Relaxed structures: Fm-3m Pb(111) on Fm-3m Rb2SnCl6(111)

4 cells of Pb(111) on 1 of Rb2SnCl6(111), with [1-10] along [10-1]; the film is strained by +1.0% and +1.0% in the plane and −1.1% along its normal. The learned potential PET-MAD placed the film on the substrate, for up to three pairs of terminations. DFT then relaxed up to 6 Å on each side of the interface, with the rest of the substrate held and the rest of the film rigid, and the same atoms of each slab alone.

The interface (Cl24Pb20Rb8Sn4), relaxed in r2SCAN+rVV10:
56
Lattice="7.087 0 0 -3.5435 6.1376 0 0 0 48" pbc="T T F"
Cl 1.737 1.01 6.565
Cl 5.344 1.005 6.57
Cl 3.543 4.129 6.563
Rb 0 4.092 6.732
Sn 0.002 0 7.944
Cl -0.003 1.983 9.393
Cl -1.826 5.146 9.393
Cl 1.827 5.145 9.391
Rb 3.544 2.048 9.463
Rb 0 0 12.336
Cl 3.544 0.051 12.372
Cl 1.816 3.043 12.372
Cl 5.271 3.043 12.372
Sn 3.543 2.046 13.783
Cl 1.816 1.048 15.193
Cl 5.271 1.048 15.193
Cl 3.544 4.041 15.193
Rb 0 4.092 15.229
Rb 3.543 2.046 18.123
Cl 0 2.097 18.159
Cl -1.728 5.089 18.159
Cl 1.728 5.089 18.159
Sn 0 4.092 19.569
Rb 0 0 21.016
Cl -1.728 3.094 20.98
Cl 1.728 3.094 20.98
Cl 0 6.087 20.98
Rb 0.003 4.107 23.884
Cl 1.738 1.018 23.987
Cl 5.36 1.022 23.986
Cl 3.543 4.156 23.978
Sn 0.005 0.016 25.43
Rb 3.548 2.076 26.556
Cl 0.008 2.049 26.862
Cl -1.782 5.136 26.854
Cl 1.788 5.142 26.855
Pb -0.038 0.834 30.155
Pb -1.792 3.886 30.182
Pb 1.71 3.89 30.175
Pb 3.513 0.77 30.278
Pb -0.041 2.853 32.831
Pb 3.501 2.869 32.829
Pb -1.844 5.926 32.835
Pb 1.77 5.904 32.84
Pb 1.845 1.769 35.643
Pb 5.389 1.769 35.643
Pb 0.074 4.838 35.643
Pb 3.617 4.838 35.643
Pb 0.076 0.747 38.54
Pb 3.619 0.747 38.54
Pb -1.696 3.816 38.54
Pb 1.847 3.816 38.54
Pb 0.084 2.794 41.263
Pb 3.628 2.794 41.263
Pb -1.688 5.862 41.263
Pb 1.856 5.862 41.263

The strained slab of Fm-3m Pb(111) alone (Pb20), relaxed in r2SCAN+rVV10:
20
Lattice="7.087 0 0 -3.5435 6.1376 0 0 0 25.6" pbc="T T F"
Pb -0.07 0.851 7.357
Pb 3.473 0.851 7.357
Pb -1.84 3.926 7.358
Pb 1.702 3.92 7.359
Pb -0.076 2.902 9.957
Pb 3.47 2.901 9.956
Pb -1.849 5.972 9.959
Pb 1.696 5.972 9.958
Pb 1.772 1.839 12.786
Pb 5.315 1.839 12.786
Pb 0 4.908 12.786
Pb 3.544 4.908 12.786
Pb 0.002 0.817 15.683
Pb 3.546 0.817 15.683
Pb -1.769 3.886 15.683
Pb 1.774 3.886 15.683
Pb 0.011 2.864 18.406
Pb 3.554 2.864 18.406
Pb -1.761 5.933 18.406
Pb 1.782 5.933 18.406
